Relaxed structures from a DFT study of Sb on N's site at the intrinsic stacking fault on (111) in GaN (F-43m)

They can include metastable forms and reference structures, such as a clean host or a free molecule. Learned potentials proposed many of the starting structures, and made any amorphous part.

A guest at one site (Ga96N95Sb), relaxed in r2SCAN:
192
Lattice="9.543 -5.5097 0 0 11.0193 0 0 0 20.7713" pbc="T T T"
N 4.794 -2.767 1.949
Sb 0 0.001 1.939
N 6.362 0.001 1.933
N 4.748 2.743 1.949
N 0 5.537 1.949
N 3.181 5.511 1.933
N 7.898 -2.641 1.953
N 3.306 -0.008 1.953
N 7.882 2.652 1.953
N 1.645 2.869 1.953
N 6.237 5.502 1.953
N 1.661 8.162 1.953
Ga 6.38 -3.682 2.604
Ga 4.849 -0.947 2.607
Ga 7.94 -0.835 2.607
Ga 3.162 1.827 2.604
Ga 6.297 1.786 2.607
Ga 4.694 4.562 2.607
Ga 1.603 4.675 2.607
Ga 3.246 7.296 2.607
Ga 0 7.369 2.604
Ga 1.923 -1.109 2.747
Ga 0 2.222 2.747
Ga 7.619 4.4 2.747
N 6.373 -3.678 4.555
N 4.793 -0.934 4.564
N 7.957 -0.89 4.564
N 3.169 1.831 4.555
N 6.336 1.828 4.564
N 1.586 4.62 4.564
N 4.75 4.575 4.564
N 3.206 7.338 4.564
N 0 7.361 4.555
N 1.662 -0.959 4.67
N 0 1.921 4.67
N 7.88 4.551 4.67
Ga 7.953 -4.591 5.216
Ga 6.385 -1.841 5.209
Ga 1.589 0.919 5.216
Ga 4.755 0.902 5.209
Ga 7.946 0.943 5.209
Ga 3.158 3.669 5.209
Ga 4.788 6.412 5.209
Ga 1.597 6.452 5.209
Ga 0 9.185 5.216
Ga 3.242 -1.871 5.281
Ga 6.301 3.639 5.281
Ga 0 3.745 5.281
N 7.952 -4.59 7.168
N 3.206 -1.85 7.207
N 6.371 -1.838 7.157
N 1.591 0.92 7.168
N 4.764 0.913 7.157
N 7.95 0.929 7.157
N 0 3.704 7.207
N 3.171 3.672 7.157
N 6.336 3.66 7.207
N 1.593 6.439 7.157
N 4.779 6.422 7.157
N 0 9.183 7.168
Ga 4.794 -2.767 7.824
Ga 7.956 -2.753 7.814
Ga 0 0.001 7.809
Ga 3.179 -0.002 7.814
Ga 6.362 0.001 7.801
Ga 4.749 2.743 7.824
Ga 1.586 2.756 7.814
Ga 7.95 2.76 7.814
Ga 0 5.537 7.824
Ga 3.181 5.511 7.801
Ga 6.364 5.507 7.814
Ga 1.593 8.269 7.814
N 6.362 0.002 9.746
N 3.181 5.511 9.746
N 4.78 -2.758 9.762
N 7.952 -2.753 9.755
N 0 0.002 9.752
N 3.181 0.002 9.755
N 1.591 2.757 9.755
N 4.763 2.752 9.762
N 7.952 2.756 9.755
N 0 5.521 9.762
N 6.361 5.511 9.755
N 1.591 8.266 9.755
Ga 7.952 -4.59 10.393
Ga 3.183 -1.836 10.389
Ga 6.365 -1.833 10.398
Ga 1.59 0.92 10.393
Ga 4.772 0.916 10.398
Ga 7.949 0.921 10.398
Ga 0 3.677 10.389
Ga 3.178 3.677 10.398
Ga 6.359 3.673 10.389
Ga 1.594 6.431 10.398
Ga 4.771 6.426 10.398
Ga 0 9.184 10.393
N 7.951 -4.589 12.335
N 3.178 -1.833 12.33
N 6.36 -1.832 12.34
N 1.591 0.92 12.335
N 4.775 0.92 12.34
N 7.951 0.917 12.34
N 0 3.672 12.33
N 3.183 3.678 12.34
N 6.364 3.676 12.33
N 1.592 6.427 12.34
N 4.768 6.43 12.34
N 0 9.183 12.335
Ga 7.952 -2.752 12.971
Ga 4.766 -2.75 12.972
Ga 0 0.002 12.97
Ga 3.182 0.002 12.971
Ga 6.362 0.002 12.986
Ga 1.591 2.758 12.971
Ga 4.777 2.76 12.972
Ga 7.952 2.755 12.971
Ga 0 5.504 12.972
Ga 3.181 5.511 12.986
Ga 6.361 5.511 12.971
Ga 1.591 8.265 12.971
N 7.948 -2.753 14.914
N 4.756 -2.745 14.914
N 0 0.002 14.913
N 3.184 0.005 14.914
N 6.362 0.002 14.932
N 1.595 2.757 14.914
N 4.786 2.765 14.914
N 7.954 2.752 14.914
N 0 5.494 14.914
N 3.181 5.511 14.932
N 6.359 5.515 14.914
N 1.589 8.262 14.914
Ga 6.346 -3.662 15.54
Ga 1.594 -0.919 15.546
Ga 0 1.842 15.546
Ga 3.197 1.848 15.54
Ga 7.949 4.591 15.546
Ga 0 7.329 15.54
Ga 4.767 -0.913 15.572
Ga 7.951 -0.922 15.572
Ga 6.367 1.84 15.572
Ga 1.591 4.588 15.572
Ga 4.776 4.597 15.572
Ga 3.176 7.35 15.572
N 6.326 -3.651 17.474
N 1.593 -0.918 17.49
N 4.764 -0.91 17.52
N 7.95 -0.927 17.52
N 0 1.841 17.49
N 6.372 1.841 17.52
N 3.217 1.859 17.474
N 1.593 4.583 17.52
N 4.779 4.6 17.52
N 7.95 4.592 17.49
N 0 7.306 17.474
N 3.171 7.351 17.52
Ga 7.911 -4.566 18.074
Ga 1.632 0.944 18.074
Ga 0 9.136 18.074
Ga 3.175 -1.832 18.166
Ga 6.352 -1.832 18.163
Ga 4.779 0.927 18.163
Ga 7.955 0.91 18.163
Ga 0 3.668 18.166
Ga 3.191 3.678 18.163
Ga 6.368 3.678 18.166
Ga 1.588 6.42 18.163
Ga 4.764 6.436 18.163
N 7.887 -4.552 20
N 1.656 0.958 20
N 0 9.108 20
N 3.178 -1.834 20.119
N 6.355 -1.833 20.112
N 4.777 0.925 20.112
N 7.954 0.913 20.112
N 0 3.671 20.119
N 3.188 3.676 20.112
N 6.365 3.676 20.119
N 1.588 6.422 20.112
N 4.766 6.434 20.112
Ga 0 0.001 20.34
Ga 4.772 -2.754 20.768
Ga 7.951 -2.748 20.763
Ga 3.186 0 20.763
Ga 6.362 0.001 20.756
Ga 1.592 2.761 20.763
Ga 4.771 2.756 20.768
Ga 7.949 2.752 20.763
Ga 0 5.511 20.768
Ga 3.181 5.511 20.756
Ga 6.356 5.51 20.763
Ga 1.594 8.262 20.763

A guest at one site (Ga96N95Sb), relaxed in r2SCAN:
192
Lattice="9.543 -5.5097 0 0 11.0193 0 0 0 20.7713" pbc="T T T"
Ga 7.972 -2.765 0.007
Ga 6.44 -0.03 0.01
Ga 9.531 0.083 0.01
Ga 4.753 2.745 0.006
Ga 7.888 2.704 0.01
Ga 6.285 5.48 0.01
Ga 3.194 5.593 0.01
Ga 4.837 8.214 0.01
Ga 1.591 8.287 0.006
Ga 3.514 -0.191 0.15
Ga 1.591 3.14 0.151
Ga 9.21 5.318 0.151
N 4.798 -2.764 1.967
N 7.964 -2.761 1.957
N 6.384 -0.017 1.967
N 4.76 2.749 1.957
N 7.927 2.746 1.967
N 0.005 5.538 1.967
N 3.177 5.538 1.967
N 6.341 5.493 1.967
N 1.591 8.279 1.957
N 3.253 -0.041 2.073
N 1.591 2.839 2.073
N 9.471 5.469 2.073
Ga 1.591 -0.916 2.62
Ga 7.976 -0.923 2.612
Ga 0.001 1.837 2.62
Ga 3.18 1.837 2.62
Ga 6.345 1.82 2.612
Ga 9.537 1.861 2.612
Ga 4.748 4.586 2.612
Ga 6.379 7.33 2.612
Ga 3.188 7.371 2.612
Ga 4.833 -0.953 2.684
Ga 7.891 4.557 2.684
Ga 1.591 4.663 2.684
N 1.59 -0.918 4.572
N 4.797 -0.932 4.611
N 7.963 -0.921 4.56
N 0 1.838 4.572
N 3.181 1.838 4.572
N 6.354 1.83 4.56
N 9.541 1.848 4.56
N 1.59 4.622 4.611
N 4.761 4.589 4.56
N 7.927 4.577 4.611
N 6.37 7.34 4.56
N 3.183 7.358 4.56
Ga 3.183 -1.832 5.217
Ga 6.385 -1.849 5.225
Ga 1.591 0.919 5.212
Ga 4.769 0.915 5.217
Ga 7.952 0.919 5.199
Ga 0.005 3.674 5.217
Ga 3.176 3.674 5.217
Ga 6.339 3.661 5.225
Ga 9.541 3.678 5.217
Ga 4.771 6.429 5.199
Ga 7.955 6.425 5.217
Ga 1.59 6.456 5.225
N 7.952 0.919 7.145
N 4.771 6.429 7.145
N 7.952 -4.59 7.16
N 3.181 -1.836 7.16
N 6.37 -1.841 7.165
N 1.59 0.919 7.157
N 4.772 0.919 7.16
N 0 3.674 7.16
N 3.181 3.674 7.16
N 6.353 3.669 7.165
N 1.59 6.439 7.165
N 0 9.184 7.16
Ga 4.773 -2.756 7.797
Ga 7.957 -2.756 7.808
Ga 0 0.001 7.801
Ga 3.181 0.001 7.801
Ga 6.365 0.001 7.797
Ga 9.542 0.004 7.797
Ga 1.59 2.756 7.801
Ga 4.767 2.753 7.808
Ga 7.951 2.753 7.797
Ga 3.182 5.513 7.797
Ga 6.359 5.51 7.797
Ga 1.59 8.271 7.808
N 9.542 -5.509 9.742
N 7.951 -2.753 9.747
N 3.182 0 9.742
N 6.364 0.003 9.738
N 9.54 0.002 9.738
N 1.59 2.757 9.742
N 4.773 2.757 9.747
N 7.953 2.753 9.738
N 3.184 5.512 9.738
N 6.36 5.513 9.738
N 1.59 8.264 9.747
N 4.771 8.262 9.738
Ga 3.183 -1.838 10.38
Ga 6.356 -1.832 10.378
Ga 1.59 0.919 10.378
Ga 4.774 0.919 10.38
Ga 7.952 0.919 10.388
Ga -0.001 3.677 10.38
Ga 3.182 3.677 10.38
Ga 6.367 3.677 10.378
Ga 9.541 3.672 10.38
Ga 1.59 6.423 10.378
Ga 4.771 6.429 10.388
Ga 7.95 6.428 10.38
N 7.949 -4.587 12.321
N 6.347 -1.827 12.319
N 9.538 -1.834 12.321
N 1.591 0.919 12.319
N 4.775 0.923 12.321
N 7.953 0.919 12.334
N 3.186 3.675 12.321
N 6.377 3.683 12.319
N 1.591 6.412 12.319
N 4.772 6.429 12.334
N 0.001 9.179 12.321
N 3.18 9.179 12.321
Ga 7.936 -2.744 12.943
Ga 3.185 -0.001 12.949
Ga 1.591 2.76 12.949
Ga 4.788 2.765 12.943
Ga 9.54 5.509 12.949
Ga 1.591 8.247 12.943
Ga 4.767 -2.753 12.974
Ga 6.359 0.004 12.974
Ga 9.542 -0.004 12.974
Ga 7.957 2.757 12.974
Ga 3.182 5.506 12.974
Ga 6.365 5.514 12.974
N 7.916 -2.733 14.877
N 3.184 0 14.893
N 6.355 0.008 14.922
N 9.541 -0.008 14.922
N 1.591 2.758 14.893
N 4.808 2.777 14.877
N 7.962 2.759 14.922
N 3.184 5.501 14.922
N 6.369 5.517 14.922
N 9.541 5.509 14.893
N 1.591 8.224 14.877
N 4.762 8.268 14.922
Ga 9.501 -3.648 15.477
Ga 3.223 1.862 15.477
Ga 1.591 10.054 15.477
Ga 6.355 -3.665 15.566
Ga 4.766 -0.914 15.569
Ga 7.943 -0.914 15.566
Ga 6.37 1.844 15.566
Ga 1.591 4.586 15.569
Ga 4.781 4.595 15.566
Ga 7.958 4.596 15.569
Ga 0.003 7.338 15.566
Ga 3.179 7.338 15.566
N 9.478 -3.634 17.403
N 3.247 1.875 17.403
N 1.591 10.026 17.403
N 6.357 -3.667 17.514
N 4.769 -0.916 17.522
N 7.946 -0.916 17.514
N 6.367 1.843 17.514
N 1.591 4.589 17.522
N 4.779 4.594 17.514
N 7.955 4.594 17.522
N 0.002 7.34 17.514
N 3.179 7.34 17.514
Ga 1.591 0.919 17.743
Ga 3.185 -1.84 18.165
Ga 6.363 -1.836 18.17
Ga 9.542 -1.83 18.166
Ga 4.777 0.918 18.165
Ga 7.953 0.919 18.159
Ga 3.183 3.679 18.165
Ga 6.362 3.674 18.17
Ga 9.54 3.67 18.165
Ga 1.591 6.429 18.17
Ga 4.772 6.429 18.159
Ga 7.947 6.428 18.165
N 6.385 -1.849 20.123
N 9.489 -1.723 20.127
Sb 1.591 0.919 20.114
N 4.897 0.91 20.127
N 7.953 0.919 20.107
N 9.472 3.571 20.127
N 6.339 3.661 20.123
N 3.236 3.787 20.127
N 4.772 6.429 20.107
N 7.828 6.419 20.127
N 1.591 6.456 20.123
N 3.252 9.08 20.127
